Relaxed structures from a DFT study of the reaction In(CH3)3(g) + H* → In(CH3)2* + CH4(g) (exchange with a surface group; the molecule's C atom bonds to the surface group's H atom, and the rest of the molecule stays on the surface) at a surface P atom on H-covered GaP(001)-2×2

They can include metastable forms and reference structures, such as a clean host or a free molecule. Learned potentials proposed many of the starting structures, and made any amorphous part.

A slab (C3Ga24H25InP32), relaxed in r2SCAN+rVV10 with the first 28 atoms held:
85
Lattice="10.8736 0 0 0 10.8736 0 0 0 27.5" pbc="T T F"
H 0.59 0.59 6
H 6.027 0.59 6
H 2.128 2.128 6
H 7.565 2.128 6
H 4.846 4.846 6
H 10.283 4.846 6
H 0.59 6.027 6
H 6.027 6.027 6
H 2.128 7.565 6
H 7.565 7.565 6
H 4.846 10.283 6
H 10.283 10.283 6
P 1.359 1.359 6.929
P 6.796 1.359 6.929
P 4.078 4.078 6.929
P 9.514 4.078 6.929
P 1.359 6.796 6.929
P 6.796 6.796 6.929
P 4.078 9.514 6.929
P 9.514 9.514 6.929
Ga 2.718 0 8.288
Ga 8.155 0 8.288
Ga 0 2.718 8.288
Ga 5.437 2.718 8.288
Ga 2.718 5.437 8.288
Ga 8.155 5.437 8.288
Ga 0 8.155 8.288
Ga 5.437 8.155 8.288
P 4.113 1.35 9.648
P 6.867 4.029 9.642
P 1.354 4.109 9.643
P 9.552 6.786 9.648
P 1.429 9.468 9.642
P 6.789 9.548 9.642
P 9.465 1.433 9.652
P 4.027 6.871 9.651
Ga 0.033 0.027 10.847
Ga 5.467 5.462 10.84
Ga 2.769 2.77 10.901
Ga 8.214 8.216 10.894
Ga 5.472 0.023 11.12
Ga 0.035 5.456 11.119
Ga 8.202 2.783 11.168
Ga 2.77 8.226 11.165
P 1.399 1.383 12.149
P 6.838 6.826 12.131
P 4.132 4.121 12.171
P 9.565 9.565 12.176
P 6.829 1.393 12.576
P 9.566 4.124 12.598
P 1.388 6.842 12.566
P 4.121 9.575 12.6
Ga 0.105 2.534 13.722
Ga 5.257 2.802 13.737
Ga 2.922 5.394 13.701
Ga 8.141 5.7 13.718
Ga 5.575 8.018 13.694
Ga 10.706 8.262 13.739
Ga 8.405 10.858 13.734
Ga 2.687 0.259 13.76
P 2.017 3.489 14.846
P 6.23 4.728 14.84
P 7.48 8.919 14.853
P 0.757 10.191 14.868
P 4.657 6.301 15.032
P 10.061 0.893 15.158
P 3.591 1.927 15.174
P 9.044 7.345 15.152
H 3.599 9.314 15.81
H 1.678 3.845 16.171
H 6.521 4.47 16.201
H 7.124 9.224 16.186
H 1.08 9.866 16.204
C 3.992 9.343 16.832
H 4.933 9.898 16.818
H 1.639 6.373 17.246
H 3.283 9.906 17.442
In 4.234 7.281 17.575
H 6.976 6.984 17.822
C 2.391 6.197 18.02
H 2.589 5.126 18.081
C 6.139 6.712 18.469
H 6.178 5.637 18.65
H 1.969 6.516 18.975
H 6.277 7.218 19.427

A slab (C3Ga24H25InP32), relaxed in r2SCAN+rVV10 with the first 28 atoms held:
85
Lattice="10.8736 0 0 0 10.8736 0 0 0 27.5" pbc="T T F"
H 0.59 0.59 6
H 6.027 0.59 6
H 2.128 2.128 6
H 7.565 2.128 6
H 4.846 4.846 6
H 10.283 4.846 6
H 0.59 6.027 6
H 6.027 6.027 6
H 2.128 7.565 6
H 7.565 7.565 6
H 4.846 10.283 6
H 10.283 10.283 6
P 1.359 1.359 6.929
P 6.796 1.359 6.929
P 4.078 4.078 6.929
P 9.514 4.078 6.929
P 1.359 6.796 6.929
P 6.796 6.796 6.929
P 4.078 9.514 6.929
P 9.514 9.514 6.929
Ga 2.718 0 8.288
Ga 8.155 0 8.288
Ga 0 2.718 8.288
Ga 5.437 2.718 8.288
Ga 2.718 5.437 8.288
Ga 8.155 5.437 8.288
Ga 0 8.155 8.288
Ga 5.437 8.155 8.288
P 4.114 1.348 9.649
P 9.465 1.433 9.65
P 6.867 4.031 9.642
P 1.354 4.112 9.642
P 9.552 6.787 9.649
P 1.431 9.466 9.643
P 6.789 9.546 9.642
P 4.026 6.872 9.652
Ga 0.03 0.025 10.843
Ga 5.466 5.463 10.841
Ga 2.769 2.772 10.897
Ga 8.213 8.216 10.898
Ga 5.47 0.018 11.12
Ga 0.04 5.462 11.12
Ga 8.205 2.785 11.165
Ga 2.769 8.221 11.171
P 1.394 1.388 12.14
P 6.834 6.827 12.137
P 4.13 4.122 12.17
P 9.567 9.564 12.176
P 6.831 1.39 12.564
P 9.57 4.129 12.593
P 1.391 6.841 12.58
P 4.12 9.568 12.608
Ga 2.673 0.257 13.745
Ga 0.105 2.541 13.716
Ga 5.262 2.796 13.722
Ga 2.933 5.389 13.715
Ga 8.148 5.702 13.716
Ga 5.576 8.012 13.71
Ga 10.709 8.272 13.75
Ga 8.405 10.863 13.726
P 6.245 4.71 14.828
P 2.025 3.475 14.851
P 7.48 8.927 14.855
P 0.745 10.214 14.875
P 10.048 0.913 15.149
P 4.674 6.281 15.056
P 3.601 1.913 15.157
P 9.042 7.35 15.156
H 1.696 3.814 16.183
H 6.541 4.432 16.184
H 7.121 9.239 16.187
H 1.08 9.909 16.211
H 2.103 7.938 16.646
H 3.414 9.141 16.677
C 2.911 8.359 17.252
H 7.059 6.952 17.547
H 3.801 3.999 17.753
In 4.297 6.735 17.756
H 2.465 8.818 18.136
H 2.323 4.855 18.234
C 3.408 4.828 18.347
C 6.351 7.189 18.345
H 6.46 8.247 18.589
H 6.632 6.605 19.223
H 3.635 4.62 19.394

A slab (C2Ga24H21InP32), relaxed in r2SCAN+rVV10 with the first 28 atoms held:
80
Lattice="10.8736 0 0 0 10.8736 0 0 0 27.5" pbc="T T F"
H 0.59 0.59 6
H 6.027 0.59 6
H 2.128 2.128 6
H 7.565 2.128 6
H 4.846 4.846 6
H 10.283 4.846 6
H 0.59 6.027 6
H 6.027 6.027 6
H 2.128 7.565 6
H 7.565 7.565 6
H 4.846 10.283 6
H 10.283 10.283 6
P 1.359 1.359 6.929
P 6.796 1.359 6.929
P 4.078 4.078 6.929
P 9.514 4.078 6.929
P 1.359 6.796 6.929
P 6.796 6.796 6.929
P 4.078 9.514 6.929
P 9.514 9.514 6.929
Ga 2.718 0 8.288
Ga 8.155 0 8.288
Ga 0 2.718 8.288
Ga 5.437 2.718 8.288
Ga 2.718 5.437 8.288
Ga 8.155 5.437 8.288
Ga 0 8.155 8.288
Ga 5.437 8.155 8.288
P 9.461 1.437 9.648
P 6.867 4.031 9.644
P 1.352 4.111 9.644
P 4.03 6.868 9.649
P 1.432 9.465 9.64
P 6.789 9.548 9.644
P 4.114 1.351 9.65
P 9.55 6.787 9.65
Ga 0.029 0.026 10.831
Ga 5.466 5.463 10.847
Ga 2.775 2.779 10.901
Ga 8.206 8.21 10.901
Ga 5.48 0.032 11.122
Ga 0.027 5.452 11.122
Ga 8.205 2.785 11.172
Ga 2.773 8.217 11.16
P 1.389 1.39 12.131
P 6.84 6.814 12.145
P 4.141 4.118 12.179
P 9.567 9.568 12.165
P 6.833 1.402 12.582
P 9.558 4.127 12.611
P 1.391 6.833 12.562
P 4.128 9.569 12.591
Ga 2.689 0.26 13.711
Ga 0.101 2.531 13.714
Ga 2.923 5.382 13.704
Ga 5.587 8.024 13.696
Ga 10.707 8.258 13.717
Ga 8.415 10.868 13.722
Ga 5.309 2.862 13.766
Ga 8.084 5.657 13.761
P 2.03 3.462 14.842
P 7.494 8.927 14.842
P 0.773 10.185 14.841
P 6.277 4.679 15.003
P 4.666 6.294 15.025
P 3.607 1.904 15.128
P 9.05 7.347 15.128
P 10.077 0.884 15.156
H 1.694 3.801 16.174
H 7.138 9.246 16.174
H 1.113 9.86 16.175
In 5.525 5.434 17.425
H 7.679 7.107 17.649
H 3.878 3.262 17.673
C 4.041 4.137 18.299
C 6.851 6.88 18.319
H 3.107 4.689 18.406
H 6.292 7.791 18.535
H 4.375 3.819 19.287
H 7.242 6.479 19.253
